Relaxed structures from a DFT study of CH4 adsorbed on hydroxylated monoclinic HfO2(-111), with 2.3 terminal OH, 2.3 bridging OH and 2.3 H2O per nm²

They can include metastable forms and reference structures, such as a clean host or a free molecule. Learned potentials proposed many of the starting structures, and made any amorphous part.

A slab (CH28Hf36O84), relaxed in r2SCAN+rVV10 with the first 54 atoms held:
149
Lattice="11.8704 0 0 -4.9449 11.0328 0 0 0 28" pbc="T T F"
H 5.781 0.335 5.001
H 0.175 4.016 5.002
H 6.436 7.677 5
H 2.74 1.61 5.149
H 3.403 8.965 5.148
O 3.085 2.509 5.249
H 2.27 3.106 5.204
H 9.008 5.277 5.155
O -2.521 6.178 5.25
H 8.532 6.772 5.204
O 3.746 9.864 5.249
H 2.93 10.46 5.204
O 6.57 0.337 5.549
O 0.965 4.016 5.55
O 7.226 7.679 5.548
H 7.351 2.435 5.778
H 1.745 6.111 5.779
H -3.86 9.795 5.774
O 7.866 3.129 6.224
O 2.26 6.805 6.224
O -3.345 10.486 6.223
O 10.631 0.476 6.784
O 5.026 4.154 6.785
O -0.58 7.831 6.784
O 4.208 0.469 6.934
O -1.397 4.146 6.936
O 4.867 7.824 6.936
Hf 9.511 2.274 7.338
Hf 3.906 5.952 7.338
Hf -1.699 9.63 7.337
Hf 3.778 2.548 7.42
Hf -1.828 6.225 7.42
Hf 4.438 9.903 7.42
O 8.237 0.675 7.487
O 2.632 4.353 7.487
O -2.974 8.031 7.483
Hf 6.253 0.118 7.598
O 1.75 1.951 7.561
Hf 0.649 3.796 7.598
O 8.016 5.628 7.565
Hf 6.913 7.473 7.598
O 2.41 9.307 7.561
Hf 0.501 0.396 7.899
Hf 6.766 4.074 7.9
Hf 1.161 7.751 7.899
O 5.815 2.093 8.199
O 0.21 5.771 8.199
O 6.476 9.449 8.198
O -0.583 2.231 8.48
O 5.682 5.909 8.48
O 0.077 9.586 8.479
O 8.479 3.11 8.806
O 2.873 6.789 8.806
O -2.731 10.466 8.805
O 3.739 2.849 9.46
O -1.866 6.526 9.459
O 4.399 10.204 9.46
O 6.619 0.161 9.839
O 1.014 3.84 9.84
O 7.279 7.516 9.839
O 0.205 0.293 10.022
O 6.47 3.97 10.022
O 0.865 7.647 10.022
Hf 5.462 1.994 10.361
Hf -0.143 5.672 10.36
Hf 6.122 9.35 10.36
O 4.206 0.414 10.604
Hf -0.265 2.294 10.623
O -1.4 4.091 10.603
Hf 6.001 5.97 10.617
O 4.866 7.769 10.604
Hf 0.396 9.647 10.618
O 9.647 1.683 10.817
Hf 8.511 3.484 10.811
O 4.042 5.361 10.814
Hf 2.904 7.162 10.81
O -1.563 9.039 10.814
Hf -2.701 10.841 10.809
Hf 8.393 0.101 11.04
Hf 2.788 3.779 11.041
Hf -2.817 7.457 11.038
O 1.77 1.806 11.397
O 8.037 5.481 11.396
O 2.432 9.159 11.397
O 7.233 1.938 11.574
O 1.627 5.615 11.575
O -3.978 9.294 11.57
O 4.513 2.925 11.942
O -1.091 6.601 11.941
O 5.172 10.278 11.941
O -0.248 2.653 12.638
O 6.019 6.323 12.63
O 0.415 10.001 12.63
O 8.839 3.542 12.948
O 3.231 7.22 12.943
O -2.374 10.897 12.94
O 2.435 3.678 13.192
O -3.173 7.359 13.184
O 3.091 11.03 13.19
Hf 1.484 1.7 13.523
Hf 7.748 5.38 13.521
Hf 2.143 9.056 13.525
Hf 7.599 1.966 13.803
Hf 1.993 5.645 13.807
Hf -3.614 9.323 13.8
O 0.238 0.139 13.857
O 5.612 1.414 13.907
O 6.505 3.818 13.864
O 0.008 5.091 13.928
O 0.898 7.496 13.856
O 6.271 8.768 13.908
Hf 4.473 3.225 13.976
Hf -1.133 6.907 13.972
Hf 5.132 10.579 13.975
Hf -1.27 3.504 14.117
Hf 4.995 7.179 14.098
Hf -0.61 10.858 14.096
O 9.642 1.612 14.473
O 4.037 5.299 14.482
O -1.57 8.978 14.48
O 3.225 1.624 14.634
O -2.384 5.317 14.622
O 3.883 8.979 14.638
O 0.404 2.635 15.192
O 6.655 6.333 15.199
O 1.046 10.008 15.198
H 7.17 7.039 15.629
H 1.562 10.708 15.637
H 0.913 3.322 15.654
O -3.938 9.06 15.848
O 7.268 1.716 15.85
O 1.675 5.426 15.86
H 5.969 2.642 16.197
O 5.159 3.245 16.158
H 0.385 6.352 16.193
O -0.44 6.938 16.157
H 6.63 9.992 16.199
O 5.828 10.603 16.157
H 11.14 0.461 16.25
H 5.51 4.141 16.259
H -0.108 7.842 16.258
H 8.052 1.728 16.406
H 2.468 5.431 16.403
H -3.145 9.059 16.391
H 10.01 2.862 16.744
H -1.252 4.52 17.077
H 8.901 4.15 17.291
C 9.909 3.75 17.375
H 10.115 3.451 18.402

A slab (CH28Hf36O84), relaxed in r2SCAN+rVV10 with the first 54 atoms held:
149
Lattice="11.8704 0 0 -4.9449 11.0328 0 0 0 28" pbc="T T F"
H 5.781 0.335 5.001
H 0.175 4.016 5.002
H 6.436 7.677 5
H 2.74 1.61 5.149
H 3.403 8.965 5.148
O 3.085 2.509 5.249
H 2.27 3.106 5.204
H 9.008 5.277 5.155
O -2.521 6.178 5.25
H 8.532 6.772 5.204
O 3.746 9.864 5.249
H 2.93 10.46 5.204
O 6.57 0.337 5.549
O 0.965 4.016 5.55
O 7.226 7.679 5.548
H 7.351 2.435 5.778
H 1.745 6.111 5.779
H -3.86 9.795 5.774
O 7.866 3.129 6.224
O 2.26 6.805 6.224
O -3.345 10.486 6.223
O 10.631 0.476 6.784
O 5.026 4.154 6.785
O -0.58 7.831 6.784
O 4.208 0.469 6.934
O -1.397 4.146 6.936
O 4.867 7.824 6.936
Hf 9.511 2.274 7.338
Hf 3.906 5.952 7.338
Hf -1.699 9.63 7.337
Hf 3.778 2.548 7.42
Hf -1.828 6.225 7.42
Hf 4.438 9.903 7.42
O 8.237 0.675 7.487
O 2.632 4.353 7.487
O -2.974 8.031 7.483
Hf 6.253 0.118 7.598
O 1.75 1.951 7.561
Hf 0.649 3.796 7.598
O 8.016 5.628 7.565
Hf 6.913 7.473 7.598
O 2.41 9.307 7.561
Hf 0.501 0.396 7.899
Hf 6.766 4.074 7.9
Hf 1.161 7.751 7.899
O 5.815 2.093 8.199
O 0.21 5.771 8.199
O 6.476 9.449 8.198
O -0.583 2.231 8.48
O 5.682 5.909 8.48
O 0.077 9.586 8.479
O 8.479 3.11 8.806
O 2.873 6.789 8.806
O -2.731 10.466 8.805
O 3.738 2.848 9.46
O -1.866 6.526 9.46
O 4.399 10.204 9.46
O 6.619 0.161 9.839
O 1.014 3.839 9.84
O 7.279 7.516 9.839
O 0.205 0.293 10.022
O 6.47 3.97 10.022
O 0.865 7.647 10.022
Hf 5.461 1.994 10.361
Hf -0.143 5.671 10.36
Hf 6.121 9.35 10.36
O 4.206 0.414 10.605
Hf -0.265 2.294 10.623
O -1.4 4.091 10.604
Hf 6.001 5.97 10.617
O 4.866 7.769 10.604
Hf 0.396 9.647 10.618
O 9.647 1.683 10.817
Hf 8.511 3.484 10.811
O 4.041 5.361 10.814
Hf 2.904 7.162 10.81
O -1.563 9.039 10.814
Hf -2.701 10.841 10.809
Hf 8.393 0.1 11.04
Hf 2.788 3.779 11.041
Hf -2.817 7.457 11.038
O 1.77 1.806 11.397
O 8.037 5.481 11.396
O 2.432 9.159 11.397
O 7.233 1.937 11.574
O 1.627 5.614 11.575
O -3.978 9.294 11.571
O 4.513 2.925 11.942
O -1.091 6.601 11.941
O 5.172 10.279 11.941
O -0.249 2.652 12.638
O 6.018 6.323 12.63
O 0.415 10 12.63
O 8.839 3.542 12.948
O 3.231 7.219 12.943
O -2.374 10.897 12.94
O 2.434 3.678 13.192
O -3.173 7.359 13.184
O 3.091 11.029 13.19
Hf 1.483 1.7 13.523
Hf 7.747 5.379 13.521
Hf 2.143 9.055 13.525
Hf 7.599 1.966 13.803
Hf 1.993 5.645 13.806
Hf -3.614 9.322 13.8
O 0.238 0.139 13.858
O 5.611 1.413 13.907
O 6.504 3.818 13.864
O 0.007 5.09 13.926
O 0.898 7.496 13.858
O 6.271 8.767 13.908
Hf 4.473 3.224 13.976
Hf -1.133 6.907 13.972
Hf 5.131 10.579 13.975
Hf -1.271 3.503 14.117
Hf 4.995 7.178 14.098
Hf -0.61 10.857 14.096
O 9.641 1.612 14.473
O 4.036 5.298 14.483
O -1.571 8.978 14.481
O 3.224 1.624 14.634
O -2.384 5.316 14.622
O 3.883 8.979 14.638
O 0.402 2.637 15.193
O 6.655 6.333 15.199
O 1.046 10.008 15.198
H 7.169 7.039 15.629
H 1.562 10.708 15.636
H 0.911 3.325 15.653
O 7.268 1.714 15.85
O -3.939 9.058 15.848
O 1.673 5.42 15.859
H 5.968 2.64 16.196
O 5.158 3.244 16.158
H 0.382 6.345 16.193
O -0.441 6.932 16.158
H 6.629 9.99 16.199
O 5.827 10.601 16.157
H 11.139 0.459 16.251
H 5.51 4.14 16.26
H -0.108 7.835 16.262
H 8.052 1.727 16.406
H 2.466 5.425 16.403
H -3.146 9.057 16.392
H 10.023 2.858 16.76
H -1.295 4.53 17.111
H 8.86 4.12 17.256
C 9.873 3.744 17.383
H 10.041 3.452 18.419

A slab (CH28Hf36O84), relaxed in r2SCAN+rVV10 with the first 54 atoms held:
149
Lattice="11.8704 0 0 -4.9449 11.0328 0 0 0 28" pbc="T T F"
H 5.781 0.335 5.001
H 0.175 4.016 5.002
H 6.436 7.677 5
H 2.74 1.61 5.149
H 3.403 8.965 5.148
O 3.085 2.509 5.249
H 2.27 3.106 5.204
H 9.008 5.277 5.155
O -2.521 6.178 5.25
H 8.532 6.772 5.204
O 3.746 9.864 5.249
H 2.93 10.46 5.204
O 6.57 0.337 5.549
O 0.965 4.016 5.55
O 7.226 7.679 5.548
H 7.351 2.435 5.778
H 1.745 6.111 5.779
H -3.86 9.795 5.774
O 7.866 3.129 6.224
O 2.26 6.805 6.224
O -3.345 10.486 6.223
O 10.631 0.476 6.784
O 5.026 4.154 6.785
O -0.58 7.831 6.784
O 4.208 0.469 6.934
O -1.397 4.146 6.936
O 4.867 7.824 6.936
Hf 9.511 2.274 7.338
Hf 3.906 5.952 7.338
Hf -1.699 9.63 7.337
Hf 3.778 2.548 7.42
Hf -1.828 6.225 7.42
Hf 4.438 9.903 7.42
O 8.237 0.675 7.487
O 2.632 4.353 7.487
O -2.974 8.031 7.483
Hf 6.253 0.118 7.598
O 1.75 1.951 7.561
Hf 0.649 3.796 7.598
O 8.016 5.628 7.565
Hf 6.913 7.473 7.598
O 2.41 9.307 7.561
Hf 0.501 0.396 7.899
Hf 6.766 4.074 7.9
Hf 1.161 7.751 7.899
O 5.815 2.093 8.199
O 0.21 5.771 8.199
O 6.476 9.449 8.198
O -0.583 2.231 8.48
O 5.682 5.909 8.48
O 0.077 9.586 8.479
O 8.479 3.11 8.806
O 2.873 6.789 8.806
O -2.731 10.466 8.805
O 3.739 2.849 9.46
O -1.866 6.526 9.46
O 4.399 10.204 9.46
O 6.619 0.161 9.839
O 1.014 3.84 9.84
O 7.279 7.516 9.839
O 0.205 0.293 10.022
O 6.47 3.97 10.022
O 0.865 7.647 10.022
Hf 5.462 1.994 10.361
Hf -0.143 5.671 10.36
Hf 6.121 9.35 10.36
O 4.206 0.414 10.604
Hf -0.265 2.294 10.623
O -1.4 4.091 10.603
Hf 6.001 5.97 10.617
O 4.866 7.769 10.604
Hf 0.396 9.647 10.618
O 9.647 1.683 10.817
Hf 8.511 3.484 10.811
O 4.042 5.361 10.814
Hf 2.904 7.162 10.81
O -1.563 9.039 10.814
Hf -2.701 10.841 10.809
Hf 8.393 0.1 11.04
Hf 2.788 3.779 11.041
Hf -2.817 7.457 11.038
O 1.77 1.806 11.397
O 8.037 5.481 11.396
O 2.432 9.159 11.397
O 7.233 1.938 11.574
O 1.627 5.615 11.575
O -3.978 9.294 11.57
O 4.513 2.925 11.942
O -1.091 6.601 11.941
O 5.172 10.278 11.941
O -0.249 2.653 12.638
O 6.019 6.323 12.63
O 0.415 10.001 12.63
O 8.839 3.542 12.948
O 3.231 7.22 12.943
O -2.374 10.897 12.94
O 2.435 3.678 13.192
O -3.173 7.359 13.184
O 3.091 11.03 13.19
Hf 1.484 1.7 13.523
Hf 7.747 5.379 13.522
Hf 2.143 9.056 13.525
Hf 7.599 1.966 13.803
Hf 1.993 5.645 13.807
Hf -3.614 9.323 13.8
O 0.238 0.139 13.858
O 5.612 1.414 13.907
O 6.504 3.818 13.864
O 0.007 5.091 13.928
O 0.898 7.496 13.856
O 6.271 8.767 13.908
Hf 4.473 3.225 13.976
Hf -1.133 6.907 13.972
Hf 5.132 10.579 13.975
Hf -1.27 3.503 14.117
Hf 4.995 7.179 14.098
Hf -0.61 10.857 14.096
O 9.642 1.612 14.473
O 4.036 5.299 14.482
O -1.571 8.978 14.481
O 3.225 1.624 14.634
O -2.384 5.317 14.622
O 3.883 8.979 14.638
O 0.404 2.635 15.192
O 6.655 6.333 15.199
O 1.046 10.008 15.199
H 7.17 7.039 15.629
H 1.562 10.707 15.637
H 0.913 3.322 15.654
O -3.938 9.059 15.848
O 7.268 1.716 15.851
O 1.675 5.425 15.86
H 5.969 2.642 16.197
O 5.159 3.245 16.158
H 0.385 6.352 16.193
O -0.44 6.937 16.157
H 6.63 9.991 16.199
O 5.828 10.603 16.157
H 11.14 0.46 16.251
H 5.51 4.141 16.259
H -0.109 7.841 16.259
H 8.052 1.728 16.407
H 2.468 5.43 16.403
H -3.145 9.058 16.391
H 10.013 2.857 16.744
H -1.262 4.521 17.071
H 8.899 4.131 17.314
C 9.913 3.742 17.379
H 10.139 3.442 18.401

A slab (CH28Hf36O84), relaxed in r2SCAN+rVV10 with the first 54 atoms held:
149
Lattice="11.8704 0 0 -4.9449 11.0328 0 0 0 28" pbc="T T F"
H 5.781 0.335 5.001
H 0.175 4.016 5.002
H 6.436 7.677 5
H 2.74 1.61 5.149
H 3.403 8.965 5.148
O 3.085 2.509 5.249
H 2.27 3.106 5.204
H 9.008 5.277 5.155
O -2.521 6.178 5.25
H 8.532 6.772 5.204
O 3.746 9.864 5.249
H 2.93 10.46 5.204
O 6.57 0.337 5.549
O 0.965 4.016 5.55
O 7.226 7.679 5.548
H 7.351 2.435 5.778
H 1.745 6.111 5.779
H -3.86 9.795 5.774
O 7.866 3.129 6.224
O 2.26 6.805 6.224
O -3.345 10.486 6.223
O 10.631 0.476 6.784
O 5.026 4.154 6.785
O -0.58 7.831 6.784
O 4.208 0.469 6.934
O -1.397 4.146 6.936
O 4.867 7.824 6.936
Hf 9.511 2.274 7.338
Hf 3.906 5.952 7.338
Hf -1.699 9.63 7.337
Hf 3.778 2.548 7.42
Hf -1.828 6.225 7.42
Hf 4.438 9.903 7.42
O 8.237 0.675 7.487
O 2.632 4.353 7.487
O -2.974 8.031 7.483
Hf 6.253 0.118 7.598
O 1.75 1.951 7.561
Hf 0.649 3.796 7.598
O 8.016 5.628 7.565
Hf 6.913 7.473 7.598
O 2.41 9.307 7.561
Hf 0.501 0.396 7.899
Hf 6.766 4.074 7.9
Hf 1.161 7.751 7.899
O 5.815 2.093 8.199
O 0.21 5.771 8.199
O 6.476 9.449 8.198
O -0.583 2.231 8.48
O 5.682 5.909 8.48
O 0.077 9.586 8.479
O 8.479 3.11 8.806
O 2.873 6.789 8.806
O -2.731 10.466 8.805
O 3.739 2.849 9.46
O -1.866 6.527 9.46
O 4.399 10.204 9.46
O 6.619 0.161 9.839
O 1.014 3.84 9.84
O 7.279 7.516 9.839
O 0.205 0.293 10.022
O 6.47 3.97 10.022
O 0.865 7.647 10.022
Hf 5.462 1.994 10.361
Hf -0.143 5.672 10.36
Hf 6.122 9.35 10.36
O 4.206 0.414 10.604
Hf -0.265 2.294 10.623
O -1.4 4.091 10.603
Hf 6.001 5.97 10.617
O 4.866 7.769 10.604
Hf 0.396 9.647 10.618
O 9.647 1.683 10.817
Hf 8.511 3.484 10.811
O 4.042 5.361 10.814
Hf 2.904 7.162 10.81
O -1.563 9.039 10.814
Hf -2.701 10.841 10.809
Hf 8.393 0.101 11.04
Hf 2.788 3.779 11.04
Hf -2.817 7.457 11.038
O 1.77 1.806 11.397
O 8.037 5.481 11.396
O 2.432 9.159 11.397
O 7.233 1.938 11.574
O 1.627 5.615 11.575
O -3.978 9.294 11.57
O 4.513 2.925 11.942
O -1.091 6.601 11.941
O 5.172 10.278 11.941
O -0.249 2.653 12.638
O 6.019 6.324 12.63
O 0.415 10.001 12.63
O 8.839 3.542 12.948
O 3.231 7.22 12.943
O -2.374 10.897 12.94
O 2.435 3.678 13.192
O -3.173 7.359 13.184
O 3.091 11.03 13.19
Hf 1.483 1.7 13.523
Hf 7.747 5.38 13.521
Hf 2.143 9.056 13.525
Hf 7.599 1.966 13.803
Hf 1.993 5.645 13.806
Hf -3.614 9.323 13.801
O 0.238 0.139 13.857
O 5.612 1.414 13.907
O 6.504 3.819 13.864
O 0.007 5.091 13.927
O 0.898 7.496 13.857
O 6.271 8.768 13.908
Hf 4.473 3.225 13.976
Hf -1.133 6.907 13.972
Hf 5.132 10.579 13.975
Hf -1.271 3.504 14.117
Hf 4.995 7.179 14.098
Hf -0.61 10.857 14.096
O 9.642 1.613 14.474
O 4.036 5.299 14.482
O -1.571 8.978 14.481
O 3.225 1.624 14.634
O -2.384 5.317 14.622
O 3.883 8.979 14.638
O 0.403 2.636 15.192
O 6.655 6.333 15.199
O 1.046 10.008 15.199
H 7.17 7.039 15.629
H 1.562 10.708 15.637
H 0.913 3.324 15.653
O -3.938 9.06 15.848
O 7.268 1.716 15.851
O 1.674 5.423 15.859
H 5.969 2.643 16.197
O 5.158 3.245 16.158
H 0.384 6.349 16.193
O -0.44 6.935 16.157
H 6.63 9.992 16.199
O 5.828 10.604 16.157
H 11.14 0.461 16.251
H 5.51 4.141 16.259
H -0.108 7.838 16.26
H 8.052 1.727 16.406
H 2.467 5.428 16.403
H -3.145 9.06 16.392
H 10.018 2.866 16.76
H -1.263 4.531 17.086
H 8.891 4.148 17.287
C 9.902 3.757 17.383
H 10.099 3.467 18.414
